Relaxed structures from a DFT study of these cases:
- a single Rh adatom on a free monolayer of MoS2, with one top S in 16 missing
- a 2-atom Rh cluster on a free monolayer of MoS2, with one top S in 16 missing
- a 3-atom Rh cluster on a free monolayer of MoS2, with one top S in 16 missing
- a 4-atom Rh cluster on a free monolayer of MoS2, with one top S in 16 missing
- a 5-atom Rh cluster on a free monolayer of MoS2, with one top S in 16 missing
- a 6-atom Rh cluster on a free monolayer of MoS2, with one top S in 16 missing

They can include metastable forms and reference structures, such as a clean host or a free molecule. Learned potentials proposed many of the starting structures, and made any amorphous part.

A slab (Mo16RhS31, net moment 1 μB), relaxed in r2SCAN+rVV10 with the first atom held:
48
Lattice="12.6927 0 0 -6.3464 10.9922 0 0 0 21.7" pbc="T T F"
S 1.587 0.916 2.052
S 6.344 9.137 2.034
S 4.754 0.9 2.107
S 7.921 0.898 2.112
S 11.083 0.917 2.057
S 3.163 3.645 2.091
S 6.336 3.64 2.107
S 9.494 3.645 2.106
S -0.021 3.664 2.081
S -1.611 6.401 2.096
S 1.555 6.393 2.08
S 4.738 6.374 2.052
S 7.914 6.385 2.066
S 3.139 9.143 2.057
S -3.18 9.153 2.066
S -0.017 9.154 2.106
Mo -0.007 1.815 3.616
Mo 3.158 1.815 3.646
Mo -1.608 4.567 3.649
Mo 1.571 4.564 3.64
Mo 4.745 4.565 3.647
Mo -3.21 7.325 3.635
Mo -0.02 7.316 3.649
Mo 3.162 7.306 3.616
Mo 6.311 7.317 3.584
Mo 4.772 10.044 3.56
Mo -4.788 10.075 3.584
Mo 6.336 1.813 3.668
Mo 9.514 1.809 3.657
Mo 7.912 4.572 3.658
Mo -1.611 10.062 3.658
Mo 1.582 10.055 3.657
S 11.155 0.838 5.169
S 1.54 0.859 5.173
S 4.737 0.899 5.215
S 7.933 0.891 5.218
S -0.014 3.64 5.188
S 9.506 3.649 5.212
S 3.154 3.65 5.202
S 6.329 3.656 5.215
S -1.619 6.406 5.196
S 1.579 6.399 5.188
S 4.765 6.444 5.173
S 7.872 6.462 5.185
S -0.015 9.142 5.211
S 3.243 9.12 5.168
S -3.268 9.151 5.185
Rh 6.25 9.19 5.455

A slab (Mo16RhS31, net moment 1 μB), relaxed in PBEsol with the first atom held:
48
Lattice="12.6927 0 0 -6.3464 10.9922 0 0 0 21.7" pbc="T T F"
S 1.587 0.916 2.052
S 6.339 9.139 2.03
S 4.749 0.902 2.106
S 7.915 0.901 2.108
S 11.075 0.924 2.05
S 3.161 3.646 2.087
S 6.331 3.642 2.105
S 9.489 3.647 2.099
S -0.023 3.666 2.072
S -1.612 6.401 2.084
S 1.551 6.393 2.072
S 4.737 6.373 2.051
S 7.911 6.383 2.062
S 3.128 9.145 2.05
S -3.181 9.156 2.063
S -0.023 9.157 2.099
Mo 4.76 10.05 3.544
Mo -0.012 1.818 3.601
Mo 3.151 1.817 3.637
Mo 9.51 1.813 3.643
Mo -1.611 4.567 3.632
Mo 1.568 4.565 3.625
Mo 4.74 4.568 3.637
Mo 7.91 4.574 3.646
Mo -3.207 7.322 3.619
Mo -0.023 7.317 3.632
Mo 3.156 7.307 3.601
Mo 6.315 7.323 3.57
Mo -4.793 10.067 3.571
Mo -1.615 10.061 3.646
Mo 1.576 10.055 3.642
Mo 6.33 1.816 3.657
S 11.15 0.84 5.145
S 3.238 9.121 5.144
S 1.529 0.854 5.152
S 4.731 0.899 5.197
S 7.929 0.892 5.197
S -0.017 3.642 5.163
S 3.149 3.653 5.184
S 6.324 3.659 5.197
S 9.504 3.651 5.19
S -1.619 6.405 5.171
S 1.575 6.4 5.163
S 4.762 6.455 5.152
S 7.875 6.466 5.162
S -3.27 9.145 5.162
S -0.019 9.141 5.19
Rh 6.244 9.193 5.408

A slab (Mo16RhS31, net moment 1 μB), relaxed in rev-vdW-DF2 with the first atom held:
48
Lattice="12.6927 0 0 -6.3464 10.9922 0 0 0 21.7" pbc="T T F"
S 1.587 0.916 2.052
S 6.337 9.146 2.026
S 4.752 0.905 2.103
S 7.917 0.905 2.105
S 11.079 0.919 2.054
S 3.167 3.648 2.089
S 6.334 3.646 2.103
S 9.495 3.648 2.096
S -0.017 3.664 2.072
S -1.6 6.4 2.079
S 1.56 6.397 2.072
S 4.742 6.382 2.052
S 7.918 6.386 2.058
S -3.175 9.156 2.058
S -0.016 9.16 2.096
S 3.14 9.152 2.054
Mo -0.011 1.818 3.623
Mo -1.604 4.569 3.649
Mo 1.573 4.568 3.645
Mo -3.197 7.322 3.632
Mo -0.017 7.319 3.649
Mo 3.162 7.315 3.623
Mo 6.326 7.334 3.585
Mo -4.792 10.061 3.585
Mo 4.766 10.053 3.574
Mo 3.155 1.817 3.655
Mo 6.334 1.819 3.675
Mo 9.512 1.815 3.66
Mo 4.746 4.573 3.655
Mo 7.915 4.576 3.661
Mo -1.609 10.064 3.661
Mo 1.58 10.061 3.66
S 11.146 0.845 5.187
S 1.53 0.852 5.189
S 4.735 0.9 5.233
S 7.931 0.897 5.234
S -0.013 3.644 5.203
S 3.155 3.655 5.221
S 6.33 3.663 5.233
S 9.509 3.655 5.226
S -1.612 6.407 5.207
S 1.58 6.404 5.203
S 4.77 6.463 5.189
S 7.885 6.471 5.196
S -3.265 9.142 5.196
S -0.015 9.144 5.226
S 3.238 9.131 5.187
Rh 6.303 9.165 5.47

A slab (Mo16Rh2S31, net moment 2 μB), relaxed in r2SCAN+rVV10 with the first atom held:
49
Lattice="12.6927 0 0 -6.3464 10.9922 0 0 0 21.7" pbc="T T F"
S 1.587 0.916 2.052
S -3.16 9.133 2.047
S 4.743 0.921 2.092
S 7.906 0.92 2.094
S 11.06 0.913 2.053
S -0.021 3.639 2.101
S 3.172 3.664 2.106
S 6.324 3.673 2.118
S 9.478 3.666 2.106
S -1.611 6.39 2.089
S 1.574 6.39 2.093
S 4.776 6.429 2.148
S 7.872 6.429 2.145
S -0.02 9.148 2.077
S 3.119 9.134 2.051
S 6.324 9.148 2.111
Mo -0.023 1.779 3.63
Mo 9.499 1.826 3.65
Mo -0.019 7.313 3.637
Mo -4.737 10.077 3.579
Mo -1.6 10.065 3.634
Mo 1.559 10.065 3.636
Mo 4.697 10.079 3.586
Mo 3.152 1.825 3.65
Mo 6.324 1.829 3.658
Mo -1.61 4.562 3.654
Mo 1.569 4.56 3.654
Mo 4.746 4.573 3.684
Mo 7.903 4.573 3.682
Mo -3.179 7.327 3.654
Mo 3.141 7.33 3.658
Mo 6.326 7.39 3.703
S 1.535 0.831 5.202
S 11.104 0.84 5.204
S 4.738 0.902 5.202
S 7.91 0.903 5.201
S -0.022 3.62 5.192
S 3.141 3.641 5.22
S 6.326 3.649 5.237
S 9.508 3.647 5.219
S -1.59 6.398 5.202
S 1.549 6.397 5.202
S -0.023 9.148 5.193
S -3.206 9.16 5.175
S 3.165 9.162 5.181
S 4.672 6.418 5.273
S 7.982 6.418 5.269
Rh 6.341 9.739 5.569
Rh 6.33 7.424 6.403

A slab (Mo16Rh2S31, net moment 2 μB), relaxed in r2SCAN+rVV10 with the first atom held:
49
Lattice="12.6927 0 0 -6.3464 10.9922 0 0 0 21.7" pbc="T T F"
S 1.587 0.916 2.052
S -3.176 9.154 2.039
S 3.147 9.154 2.039
S 4.747 0.922 2.064
S 7.917 0.922 2.064
S 11.077 0.915 2.052
S -0.014 3.641 2.078
S 3.165 3.665 2.067
S 6.332 3.671 2.063
S 9.499 3.666 2.067
S -1.599 6.401 2.061
S 1.57 6.4 2.062
S 4.742 6.416 2.053
S 7.922 6.416 2.053
S -0.014 9.157 2.054
S 6.332 9.159 2.119
Mo -0.015 1.798 3.622
Mo 3.166 1.841 3.623
Mo 6.332 1.838 3.619
Mo 9.498 1.841 3.623
Mo -1.603 4.572 3.624
Mo 1.575 4.571 3.624
Mo 4.75 4.582 3.622
Mo 7.914 4.582 3.622
Mo -3.182 7.339 3.615
Mo -0.015 7.324 3.612
Mo 3.154 7.339 3.615
Mo 6.332 7.308 3.592
Mo -4.747 10.1 3.595
Mo -1.597 10.074 3.611
Mo 1.569 10.074 3.611
Mo 4.718 10.099 3.596
S 1.58 0.887 5.205
S 4.754 0.915 5.17
S 7.91 0.915 5.17
S 11.082 0.888 5.205
S -0.015 3.641 5.173
S 3.164 3.668 5.18
S 6.332 3.67 5.182
S 9.5 3.669 5.18
S -1.593 6.411 5.169
S 1.565 6.411 5.168
S 4.716 6.447 5.191
S 7.947 6.447 5.191
S -3.2 9.164 5.16
S -0.015 9.158 5.168
S 3.172 9.164 5.16
Rh 6.334 10.171 5.751
Rh 6.331 7.852 6.126

A slab (Mo16Rh2S31, net moment 2 μB), relaxed in r2SCAN+rVV10 with the first atom held:
49
Lattice="12.6927 0 0 -6.3464 10.9922 0 0 0 21.7" pbc="T T F"
S 1.587 0.916 2.052
S 4.747 0.952 2.027
S 7.921 0.958 2.003
S 11.108 0.998 1.958
S 0.017 3.714 2.001
S 3.176 3.688 2.016
S 6.339 3.696 2.003
S 9.527 3.711 1.986
S 4.766 6.434 1.961
S 7.968 6.436 1.956
S -1.572 6.466 2.001
S 1.603 6.464 2.013
S -0.016 9.215 2.016
S 3.159 9.22 1.961
S 6.352 9.206 2.021
S -3.211 9.225 2.051
Mo 9.52 1.884 3.542
Mo -1.579 4.628 3.548
Mo 7.941 4.619 3.542
Mo 6.361 7.328 3.49
Mo 3.212 7.394 3.54
Mo 4.73 10.152 3.492
Mo -0.012 1.884 3.562
Mo 3.178 1.87 3.59
Mo 6.344 1.873 3.569
Mo 1.599 4.627 3.565
Mo 4.76 4.625 3.558
Mo -3.171 7.357 3.561
Mo 0.009 7.379 3.565
Mo -4.816 10.087 3.607
Mo -1.59 10.125 3.59
Mo 1.587 10.119 3.558
S 11.107 0.947 5.085
S 4.765 0.962 5.144
S 7.941 0.963 5.109
S -0.001 3.724 5.112
S 3.181 3.721 5.129
S 6.354 3.712 5.109
S 9.523 3.709 5.101
S -1.573 6.445 5.111
S 1.619 6.474 5.103
S 4.811 6.51 5.113
S 7.923 6.461 5.084
S 0.016 9.203 5.129
S 3.245 9.22 5.113
S 1.54 1.011 5.175
S -3.152 9.137 5.175
Rh 5.831 8.9 5.477
Rh -4.858 10.064 6.304

A slab (Mo16Rh2S31, net moment 4 μB), relaxed in r2SCAN+rVV10 with the first atom held:
49
Lattice="12.6927 0 0 -6.3464 10.9922 0 0 0 21.7" pbc="T T F"
S 1.587 0.916 2.052
S 6.334 9.169 2.006
S 4.753 0.932 2.1
S 7.92 0.927 2.108
S 11.076 0.913 2.054
S -0.016 3.681 2.081
S 3.166 3.674 2.092
S 6.344 3.675 2.131
S 9.491 3.673 2.124
S -1.602 6.428 2.085
S 1.573 6.428 2.083
S 4.764 6.423 2.061
S 7.895 6.411 2.078
S -3.194 9.204 2.051
S -0.01 9.182 2.095
S 3.168 9.191 2.061
Mo -0.014 1.818 3.61
Mo 3.154 1.835 3.644
Mo -1.599 4.595 3.649
Mo 1.577 4.592 3.639
Mo -0.014 7.347 3.642
Mo -3.21 7.374 3.609
Mo 3.182 7.357 3.618
Mo 6.328 7.397 3.584
Mo -4.824 10.073 3.571
Mo -1.61 10.093 3.644
Mo 4.803 10.069 3.573
Mo 6.335 1.832 3.668
Mo 9.514 1.82 3.658
Mo 4.744 4.602 3.653
Mo 7.917 4.607 3.669
Mo 1.587 10.087 3.652
S 1.526 0.865 5.165
S 4.729 0.917 5.212
S 7.931 0.915 5.221
S 11.152 0.851 5.174
S -0.005 3.654 5.181
S 3.147 3.674 5.201
S -1.627 6.445 5.18
S 1.589 6.436 5.182
S 4.779 6.491 5.17
S 7.871 6.583 5.202
S -3.265 9.189 5.165
S -0.015 9.17 5.202
S 3.25 9.172 5.168
S 9.558 3.65 5.251
S 6.282 3.656 5.258
Rh 7.923 4.733 6.48
Rh 7.965 5.44 8.706

A slab (Mo16Rh2S31), relaxed in PBEsol with the first atom held:
49
Lattice="12.6927 0 0 -6.3464 10.9922 0 0 0 21.7" pbc="T T F"
S 1.587 0.916 2.052
S 4.746 0.911 2.084
S 7.927 0.911 2.085
S 11.086 0.916 2.052
S -0.01 3.648 2.091
S 3.17 3.646 2.09
S 6.337 3.649 2.073
S 9.504 3.646 2.09
S -1.597 6.396 2.082
S 1.578 6.396 2.082
S 4.733 6.393 2.052
S 7.941 6.393 2.052
S -3.173 9.148 2.058
S -0.01 9.15 2.078
S 3.154 9.148 2.058
S 6.337 9.156 2.075
Mo 6.337 7.309 3.545
Mo -0.01 1.8 3.62
Mo 3.16 1.817 3.636
Mo 6.337 1.825 3.634
Mo 9.513 1.817 3.636
Mo -1.601 4.567 3.635
Mo 1.582 4.567 3.635
Mo 4.77 4.563 3.626
Mo 7.904 4.563 3.626
Mo -3.186 7.332 3.626
Mo -0.01 7.316 3.624
Mo 3.167 7.332 3.627
Mo -4.772 10.101 3.583
Mo -1.597 10.069 3.623
Mo 1.578 10.069 3.623
Mo 4.753 10.101 3.584
S -3.22 9.167 5.149
S 3.201 9.167 5.149
S 1.547 0.869 5.214
S 4.755 0.903 5.178
S 7.919 0.903 5.178
S 11.126 0.869 5.214
S -0.01 3.638 5.17
S 3.175 3.656 5.176
S 6.337 3.654 5.189
S 9.499 3.656 5.176
S -1.596 6.406 5.169
S 1.576 6.406 5.169
S 4.765 6.452 5.167
S 7.909 6.452 5.167
S -0.01 9.152 5.172
Rh 6.337 10.135 5.737
Rh 6.337 7.806 6.085

A slab (Mo16Rh2S31), relaxed in rev-vdW-DF2 with the first atom held:
49
Lattice="12.6927 0 0 -6.3464 10.9922 0 0 0 21.7" pbc="T T F"
S 1.587 0.916 2.052
S 4.75 0.913 2.078
S 7.932 0.913 2.078
S 11.094 0.915 2.053
S -0.006 3.657 2.084
S 3.173 3.652 2.082
S 6.341 3.655 2.066
S 9.508 3.652 2.082
S -1.594 6.405 2.078
S 1.582 6.404 2.078
S 4.745 6.403 2.054
S 7.937 6.403 2.054
S -3.175 9.156 2.059
S -0.006 9.155 2.075
S 3.164 9.156 2.059
S 6.341 9.157 2.074
Mo -0.006 1.811 3.635
Mo 3.165 1.822 3.647
Mo 6.341 1.829 3.646
Mo 9.516 1.822 3.647
Mo -1.597 4.574 3.647
Mo 1.586 4.574 3.647
Mo 4.773 4.567 3.638
Mo 7.908 4.567 3.639
Mo -3.183 7.338 3.643
Mo -0.006 7.322 3.64
Mo 3.172 7.337 3.643
Mo 6.341 7.321 3.577
Mo -4.779 10.103 3.608
Mo -1.595 10.075 3.639
Mo 1.584 10.075 3.639
Mo 4.768 10.103 3.608
S 4.759 0.908 5.211
S 7.923 0.908 5.211
S 11.127 0.887 5.25
S -0.006 3.649 5.204
S 3.177 3.661 5.208
S 6.341 3.656 5.22
S 9.504 3.66 5.208
S -1.592 6.411 5.204
S 1.581 6.411 5.204
S 4.758 6.445 5.207
S 7.923 6.446 5.207
S -3.218 9.171 5.188
S -0.006 9.157 5.208
S 3.207 9.171 5.188
S 1.554 0.887 5.25
Rh 6.341 10.129 5.801
Rh 6.341 7.795 6.16

A slab (Mo16Rh2S31, net moment 4 μB), relaxed in PBEsol with the first atom held:
49
Lattice="12.6927 0 0 -6.3464 10.9922 0 0 0 21.7" pbc="T T F"
S 1.587 0.916 2.052
S 6.331 9.168 2.024
S 4.751 0.934 2.097
S 7.92 0.928 2.105
S 11.073 0.912 2.057
S -0.019 3.68 2.078
S 3.167 3.674 2.088
S 6.341 3.679 2.128
S 9.489 3.675 2.121
S -1.607 6.43 2.082
S 1.573 6.431 2.078
S 4.761 6.42 2.059
S 7.895 6.407 2.081
S -3.195 9.203 2.052
S -0.011 9.184 2.09
S 3.168 9.195 2.061
Mo -0.016 1.818 3.601
Mo 3.152 1.837 3.635
Mo 9.512 1.823 3.649
Mo -1.6 4.599 3.638
Mo 1.575 4.593 3.624
Mo 4.741 4.605 3.644
Mo -0.015 7.348 3.628
Mo -3.212 7.374 3.604
Mo 3.18 7.358 3.607
Mo 6.324 7.382 3.581
Mo -4.817 10.078 3.568
Mo -1.61 10.092 3.632
Mo 1.584 10.087 3.642
Mo 4.793 10.075 3.573
Mo 6.335 1.833 3.657
Mo 7.917 4.605 3.66
S 1.528 0.871 5.15
S 4.729 0.917 5.191
S 7.928 0.915 5.2
S 11.147 0.859 5.159
S -0.005 3.656 5.16
S 3.142 3.676 5.181
S 6.282 3.657 5.238
S 9.554 3.654 5.232
S -1.625 6.447 5.162
S 1.587 6.436 5.161
S 4.772 6.487 5.155
S 7.87 6.584 5.198
S -3.258 9.192 5.15
S -0.016 9.17 5.182
S 3.239 9.172 5.152
Rh 7.919 4.724 6.452
Rh 7.926 5.379 8.651

A slab (Mo16Rh2S31, net moment 4 μB), relaxed in rev-vdW-DF2 with the first atom held:
49
Lattice="12.6927 0 0 -6.3464 10.9922 0 0 0 21.7" pbc="T T F"
S 1.587 0.916 2.052
S 6.333 9.165 2.005
S 4.753 0.933 2.099
S 7.92 0.927 2.106
S 11.075 0.912 2.056
S -0.019 3.679 2.08
S 3.169 3.672 2.089
S 6.344 3.678 2.132
S 9.489 3.674 2.125
S -1.605 6.427 2.083
S 1.573 6.428 2.079
S 4.761 6.418 2.058
S 7.899 6.404 2.082
S -3.192 9.198 2.05
S -0.01 9.182 2.091
S 3.169 9.192 2.06
Mo -0.014 1.818 3.622
Mo 1.576 4.592 3.645
Mo -0.014 7.346 3.649
Mo -3.21 7.371 3.624
Mo 3.181 7.356 3.626
Mo 6.324 7.388 3.593
Mo -4.823 10.072 3.58
Mo 4.803 10.068 3.586
Mo 3.153 1.835 3.655
Mo 6.337 1.831 3.679
Mo 9.514 1.82 3.67
Mo -1.599 4.597 3.659
Mo 4.742 4.604 3.664
Mo 7.917 4.604 3.688
Mo -1.609 10.091 3.652
Mo 1.586 10.085 3.661
S 1.526 0.863 5.187
S 4.73 0.914 5.232
S 7.93 0.912 5.242
S 11.151 0.85 5.197
S -0.003 3.656 5.201
S 3.143 3.675 5.222
S -1.623 6.445 5.203
S 1.589 6.434 5.2
S 4.776 6.491 5.192
S 7.866 6.593 5.235
S -3.262 9.191 5.187
S -0.015 9.168 5.222
S 3.247 9.17 5.189
S 9.561 3.648 5.273
S 6.278 3.653 5.279
Rh 7.92 4.73 6.53
Rh 7.932 5.403 8.745

A slab (Mo16Rh3S31, net moment 1 μB), relaxed in r2SCAN+rVV10 with the first atom held:
50
Lattice="12.6927 0 0 -6.3464 10.9922 0 0 0 21.7" pbc="T T F"
S 1.587 0.916 2.052
S -0.004 3.663 2.043
S 3.181 3.665 2.049
S -1.592 6.413 2.043
S 1.584 6.414 2.039
S 0.003 9.171 2.05
S 4.769 0.924 2.053
S 7.932 0.922 2.061
S 11.11 0.901 2.066
S 6.349 3.664 2.061
S 9.508 3.66 2.06
S 4.768 6.422 2.053
S 7.919 6.427 2.066
S -3.175 9.165 2.052
S 3.183 9.167 2.054
S 6.358 9.169 2.161
Mo 0.003 1.842 3.615
Mo 3.187 1.835 3.607
Mo 6.347 1.835 3.625
Mo 9.51 1.827 3.619
Mo -1.589 4.582 3.602
Mo 1.586 4.582 3.597
Mo 4.766 4.576 3.611
Mo 7.921 4.578 3.619
Mo -3.167 7.331 3.616
Mo -0.002 7.332 3.597
Mo 3.163 7.325 3.61
Mo 6.33 7.305 3.631
Mo -4.717 10.104 3.625
Mo -1.58 10.091 3.607
Mo 1.584 10.087 3.613
Mo 4.73 10.078 3.631
S 4.76 0.919 5.176
S 7.931 0.916 5.182
S 11.138 0.948 5.198
S 1.571 0.952 5.186
S 0.001 3.683 5.157
S 3.172 3.666 5.157
S 6.343 3.667 5.181
S 9.519 3.667 5.164
S -1.572 6.408 5.157
S 1.57 6.405 5.153
S 4.712 6.414 5.188
S 7.973 6.427 5.199
S -3.154 9.134 5.186
S 3.15 9.121 5.188
S -0.001 9.162 5.157
Rh 6.329 7.766 6.2
Rh 5.125 9.85 6.203
Rh -5.08 9.896 6.189

A slab (Mo16Rh3S31, net moment 3 μB), relaxed in r2SCAN+rVV10 with the first atom held:
50
Lattice="12.6927 0 0 -6.3464 10.9922 0 0 0 21.7" pbc="T T F"
S 1.587 0.916 2.052
S 11.065 0.92 2.047
S 3.117 9.117 2.045
S 4.742 0.908 2.083
S 7.908 0.91 2.082
S -0.022 3.64 2.107
S 3.166 3.67 2.095
S 6.325 3.664 2.099
S 9.484 3.67 2.097
S -1.617 6.39 2.1
S 1.571 6.39 2.098
S -3.166 9.119 2.052
S -0.024 9.136 2.077
S 6.326 9.144 2.137
S 4.783 6.431 2.151
S 7.866 6.432 2.153
Mo -0.02 1.782 3.637
Mo 3.155 1.83 3.637
Mo 6.325 1.821 3.644
Mo 9.497 1.828 3.636
Mo -0.022 7.311 3.644
Mo -4.721 10.092 3.591
Mo -1.601 10.057 3.632
Mo 1.556 10.057 3.628
Mo 4.673 10.092 3.579
Mo -1.613 4.561 3.656
Mo 1.57 4.562 3.655
Mo 4.752 4.563 3.665
Mo 7.897 4.562 3.666
Mo -3.192 7.323 3.665
Mo 3.147 7.322 3.662
Mo 6.324 7.374 3.73
S 1.566 0.869 5.202
S 4.74 0.9 5.189
S 7.911 0.899 5.187
S 11.092 0.86 5.201
S -0.021 3.624 5.196
S 3.151 3.642 5.21
S 6.324 3.639 5.224
S 9.499 3.639 5.211
S -1.595 6.395 5.208
S 1.552 6.395 5.207
S -0.021 9.148 5.194
S -3.2 9.158 5.189
S 3.156 9.159 5.182
S 4.682 6.39 5.277
S 7.966 6.389 5.278
Rh 6.311 9.723 5.513
Rh 6.323 7.46 6.447
Rh 6.31 9.31 7.956

A slab (Mo16Rh3S31, net moment 1 μB), relaxed in PBEsol with the first atom held:
50
Lattice="12.6927 0 0 -6.3464 10.9922 0 0 0 21.7" pbc="T T F"
S 1.587 0.916 2.052
S -0.002 3.667 2.043
S -1.588 6.415 2.044
S 1.586 6.415 2.042
S 4.766 0.923 2.061
S 7.928 0.923 2.064
S 11.106 0.911 2.057
S 3.182 3.663 2.055
S 6.347 3.662 2.064
S 9.508 3.661 2.059
S 4.766 6.418 2.053
S 7.925 6.421 2.057
S -3.176 9.166 2.052
S 0 9.174 2.055
S 3.178 9.168 2.053
S 6.351 9.166 2.15
Mo 0.001 1.843 3.606
Mo 3.184 1.833 3.606
Mo 6.346 1.835 3.622
Mo 9.51 1.83 3.61
Mo -1.588 4.583 3.593
Mo 1.587 4.583 3.592
Mo 4.767 4.577 3.608
Mo 7.923 4.578 3.61
Mo -3.167 7.329 3.606
Mo -0.001 7.333 3.592
Mo 3.165 7.327 3.604
Mo 6.342 7.296 3.612
Mo -4.723 10.101 3.61
Mo -1.584 10.091 3.606
Mo 1.584 10.089 3.608
Mo 4.726 10.094 3.612
S 0 3.684 5.141
S 3.172 3.667 5.145
S 9.52 3.668 5.148
S -1.572 6.408 5.141
S 1.572 6.407 5.14
S -0.001 9.163 5.145
S 1.562 0.95 5.175
S 4.758 0.919 5.166
S 7.932 0.918 5.168
S 11.135 0.947 5.177
S 6.344 3.668 5.167
S 4.718 6.423 5.175
S 7.971 6.427 5.177
S -3.16 9.127 5.175
S 3.158 9.123 5.175
Rh -5.111 9.877 6.145
Rh 6.339 7.744 6.154
Rh 5.112 9.868 6.155

A slab (Mo16Rh3S31, net moment 1 μB), relaxed in rev-vdW-DF2 with the first atom held:
50
Lattice="12.6927 0 0 -6.3464 10.9922 0 0 0 21.7" pbc="T T F"
S 1.587 0.916 2.052
S 4.768 0.932 2.05
S -0.001 3.672 2.037
S 3.183 3.672 2.045
S -1.59 6.424 2.037
S 1.589 6.424 2.035
S 0.002 9.181 2.045
S 7.931 0.931 2.054
S 11.111 0.91 2.058
S 6.349 3.672 2.054
S 9.511 3.67 2.05
S 4.774 6.433 2.052
S 7.92 6.436 2.058
S -3.183 9.176 2.052
S 3.189 9.179 2.052
S 6.353 9.175 2.145
Mo 0.002 1.85 3.621
Mo 3.187 1.841 3.616
Mo 6.348 1.844 3.631
Mo 9.511 1.838 3.621
Mo -1.587 4.591 3.605
Mo 1.589 4.591 3.603
Mo 4.769 4.585 3.618
Mo 7.925 4.586 3.621
Mo -3.166 7.338 3.621
Mo 0.001 7.341 3.603
Mo 3.167 7.336 3.618
Mo 6.342 7.319 3.639
Mo -4.73 10.104 3.636
Mo -1.582 10.1 3.616
Mo 1.586 10.098 3.618
Mo 4.74 10.094 3.639
S 4.761 0.927 5.195
S 7.933 0.926 5.198
S 1.568 0.968 5.208
S 11.133 0.964 5.213
S 0.002 3.693 5.173
S 3.174 3.675 5.175
S 6.346 3.676 5.197
S 9.521 3.676 5.179
S -1.57 6.416 5.173
S 1.572 6.414 5.171
S 4.711 6.423 5.21
S 7.978 6.428 5.213
S -3.147 9.134 5.208
S 3.149 9.129 5.21
S 0 9.172 5.175
Rh 6.338 7.743 6.23
Rh -5.102 9.89 6.218
Rh 5.104 9.879 6.23

A slab (Mo16Rh3S31, net moment 3 μB), relaxed in PBEsol with the first atom held:
50
Lattice="12.6927 0 0 -6.3464 10.9922 0 0 0 21.7" pbc="T T F"
S 1.587 0.916 2.052
S -3.16 9.107 2.049
S 3.116 9.107 2.049
S 4.742 0.905 2.086
S 7.908 0.904 2.086
S 11.062 0.916 2.052
S -0.022 3.631 2.112
S 3.167 3.663 2.101
S 6.325 3.66 2.105
S 9.482 3.663 2.102
S -1.616 6.382 2.101
S 1.572 6.382 2.101
S -0.022 9.127 2.075
S 6.324 9.132 2.138
S 4.784 6.423 2.156
S 7.865 6.423 2.156
Mo -0.022 1.772 3.633
Mo 3.152 1.823 3.633
Mo 6.325 1.815 3.639
Mo 9.498 1.823 3.634
Mo -0.022 7.303 3.638
Mo -1.599 10.049 3.622
Mo 1.555 10.049 3.622
Mo -4.715 10.085 3.576
Mo 4.671 10.084 3.575
Mo -1.614 4.554 3.652
Mo 1.571 4.554 3.651
Mo 4.752 4.556 3.665
Mo 7.898 4.556 3.665
Mo -3.19 7.316 3.658
Mo 3.146 7.315 3.658
Mo 6.325 7.362 3.726
S 1.558 0.852 5.189
S 4.739 0.89 5.174
S 7.91 0.89 5.174
S 11.092 0.851 5.191
S -0.022 3.615 5.182
S 3.15 3.634 5.2
S 6.325 3.631 5.213
S 9.499 3.634 5.201
S -1.594 6.387 5.194
S 1.551 6.387 5.194
S -0.022 9.14 5.178
S -3.195 9.153 5.169
S 3.151 9.153 5.169
S 4.68 6.384 5.269
S 7.969 6.384 5.269
Rh 6.322 9.719 5.492
Rh 6.325 7.446 6.406
Rh 6.318 9.307 7.891

A slab (Mo16Rh3S31, net moment 3 μB), relaxed in rev-vdW-DF2 with the first atom held:
50
Lattice="12.6927 0 0 -6.3464 10.9922 0 0 0 21.7" pbc="T T F"
S 1.587 0.916 2.052
S 4.747 0.904 2.086
S 7.914 0.904 2.087
S 11.072 0.913 2.055
S -0.017 3.642 2.108
S 3.171 3.666 2.099
S 6.33 3.659 2.103
S 9.489 3.666 2.099
S -1.611 6.39 2.102
S 1.579 6.39 2.102
S -3.161 9.116 2.055
S -0.015 9.133 2.081
S 3.132 9.117 2.058
S 6.33 9.13 2.139
S 4.79 6.427 2.162
S 7.87 6.427 2.161
Mo -0.017 1.784 3.648
Mo 3.156 1.824 3.65
Mo -4.722 10.086 3.6
Mo -1.596 10.053 3.645
Mo 1.564 10.053 3.647
Mo 4.692 10.085 3.606
Mo 6.33 1.816 3.659
Mo 9.503 1.824 3.65
Mo -1.608 4.56 3.67
Mo 1.576 4.559 3.669
Mo 4.756 4.556 3.682
Mo 7.904 4.556 3.682
Mo -3.185 7.32 3.68
Mo -0.016 7.308 3.659
Mo 3.153 7.32 3.681
Mo 6.331 7.367 3.756
S 1.56 0.864 5.225
S 4.742 0.895 5.214
S 7.917 0.895 5.215
S 11.098 0.866 5.226
S -0.016 3.624 5.22
S 3.153 3.634 5.237
S 9.507 3.635 5.237
S -1.588 6.392 5.235
S 1.556 6.391 5.235
S -0.016 9.145 5.221
S -3.197 9.156 5.213
S 3.164 9.156 5.215
S 6.33 3.632 5.25
S 4.676 6.374 5.31
S 7.984 6.375 5.31
Rh 6.337 9.661 5.548
Rh 6.327 7.397 6.503
Rh 6.297 9.304 7.974
